Relaxed structures from a DFT study of the aqueous cleavage of the Si-Si bond of SiH(SiH3)(OH)-SiH3 (a cluster model of silicon) by water (helped by H3PO4); 3 further explicit waters

They can include metastable forms and fragments. Learned potentials proposed many of the starting structures.

The reactants' complex (19 H, 9 O, 1 P and 3 Si atoms, singlet), relaxed in B3LYP-D4 in a continuum of water:
32
pbc="F F F"
O 0.892 -0.203 -1.072
Si 0.365 -1.362 -2.162
Si -1.964 -1.624 -1.943
Si 0.954 -0.566 -4.29
O -0.446 2.23 -0.889
O 0.509 0.999 3.758
P 0.694 1.03 2.215
O -0.288 2.146 1.701
O 2.167 1.539 2.056
O 0.458 -0.281 1.522
O 3.064 1.334 -0.366
O -1.636 -0.147 4.546
O -1.632 -1.814 2.409
H 0.704 -0.332 -0.096
H 1.044 -2.661 -1.893
H -2.326 -2.045 -0.562
H -2.468 -2.646 -2.899
H -2.641 -0.331 -2.228
H 0.535 -1.547 -5.325
H 2.422 -0.355 -4.394
H 0.268 0.727 -4.554
H -1.349 2.1 -1.219
H 0.029 1.395 -1.109
H -0.369 0.574 4.097
H -0.394 2.199 0.688
H 2.554 1.459 1.112
H 2.391 0.748 -0.787
H 3.9 0.847 -0.419
H -2.398 0.453 4.544
H -1.792 -0.782 3.796
H -0.893 -1.307 1.997
H -2.356 -1.773 1.765

The products' complex (19 H, 9 O, 1 P and 3 Si atoms, singlet), relaxed in B3LYP-D4 in a continuum of water:
32
pbc="F F F"
O -1.422 0.725 -1.031
Si -1.719 -0.716 -0.26
Si -3.395 -0.458 1.372
Si 0.574 -2.19 -3.677
O 0.205 -0.638 3
O 0.979 1.167 -2.138
P 2.134 0.856 -1.111
O 2.018 -0.651 -0.661
O 1.774 1.733 0.149
O 3.455 1.12 -1.715
O -0.815 2.722 0.588
O 2.465 0.828 2.428
O -0.312 -1.27 0.437
H -1.33 1.534 -0.446
H -2.051 -1.671 -1.336
H -3.712 -1.768 1.999
H -4.629 0.089 0.749
H -2.933 0.479 2.43
H 1.927 -1.625 -3.896
H -0.436 -1.107 -3.731
H 0.28 -3.183 -4.742
H 0.311 -1.408 3.583
H -0.494 -0.103 3.413
H 0.516 -2.861 -2.357
H 1.145 -0.924 -0.245
H 2.094 1.387 1.067
H -0.955 3.624 0.261
H 0.142 2.544 0.464
H 1.68 0.314 2.735
H 2.599 1.525 3.088
H 0.05 0.987 -1.811
H -0.145 -1.061 1.396

An intermediate (19 H, 9 O, 1 P and 3 Si atoms, singlet), relaxed in B3LYP-D4 in a continuum of water:
32
pbc="F F F"
O 1.571 -1.333 -0.795
Si 2.034 -0.991 0.774
Si 1.651 -2.893 2.104
Si -1.784 -0.578 2.107
O 0.754 2.7 0.56
O -0.071 1.777 -4.145
P 0.329 1.386 -2.668
O 1.395 0.254 -2.833
O -0.922 0.79 -1.944
O 0.804 2.626 -1.994
O -1.058 -1.722 -1.258
O -1.711 2.992 1.256
O 1.197 0.302 1.385
H 0.647 -1.669 -0.927
H 3.448 -0.575 0.664
H 1.674 -2.544 3.549
H 2.706 -3.912 1.848
H 0.333 -3.497 1.774
H -2.379 -1.224 3.346
H -2.834 0.523 1.934
H -2.388 -1.539 1.08
H -0.227 2.835 0.825
H 0.789 2.696 -0.465
H -0.412 1.05 -4.696
H 1.556 -0.336 -2.022
H -0.982 -0.204 -1.767
H -1.445 -2.383 -1.854
H -1.579 -1.758 -0.428
H -2.075 2.113 1.486
H -2.261 3.307 0.521
H 0.238 0.049 1.716
H 1.002 1.758 0.868

An intermediate (19 H, 9 O, 1 P and 3 Si atoms, singlet), relaxed in B3LYP-D4 in a continuum of water:
32
pbc="F F F"
O 0.091 -0.74 -1.464
Si -1.461 0.005 -1.499
Si -2.311 -1.36 -3.348
Si -3.147 -0.714 -0.014
O -0.323 0.263 2.284
O 3.847 1.205 -1.071
P 2.765 0.982 0.076
O 2.2 -0.481 -0.068
O 1.646 1.96 -0.363
O 3.346 1.187 1.43
O 1.49 1.736 3.331
O -0.681 1.119 -0.093
O 1.066 -1.895 2.063
H 0.206 -1.477 -2.081
H -1.705 1.268 -2.258
H -2.601 -2.803 -3.057
H -1.466 -1.397 -4.589
H -3.623 -0.789 -3.793
H -3.554 0.267 1.034
H -2.65 -1.927 0.701
H -4.38 -1.122 -0.746
H 0.357 0.901 2.723
H 0.149 -0.64 2.219
H 4.73 0.852 -0.867
H 1.366 -0.583 -0.662
H 0.638 1.626 -0.26
H 1.296 2.686 3.319
H 2.226 1.605 2.679
H -1.251 1.895 0.032
H -0.478 0.597 1.314
H 1.621 -1.562 1.325
H 0.594 -2.664 1.703
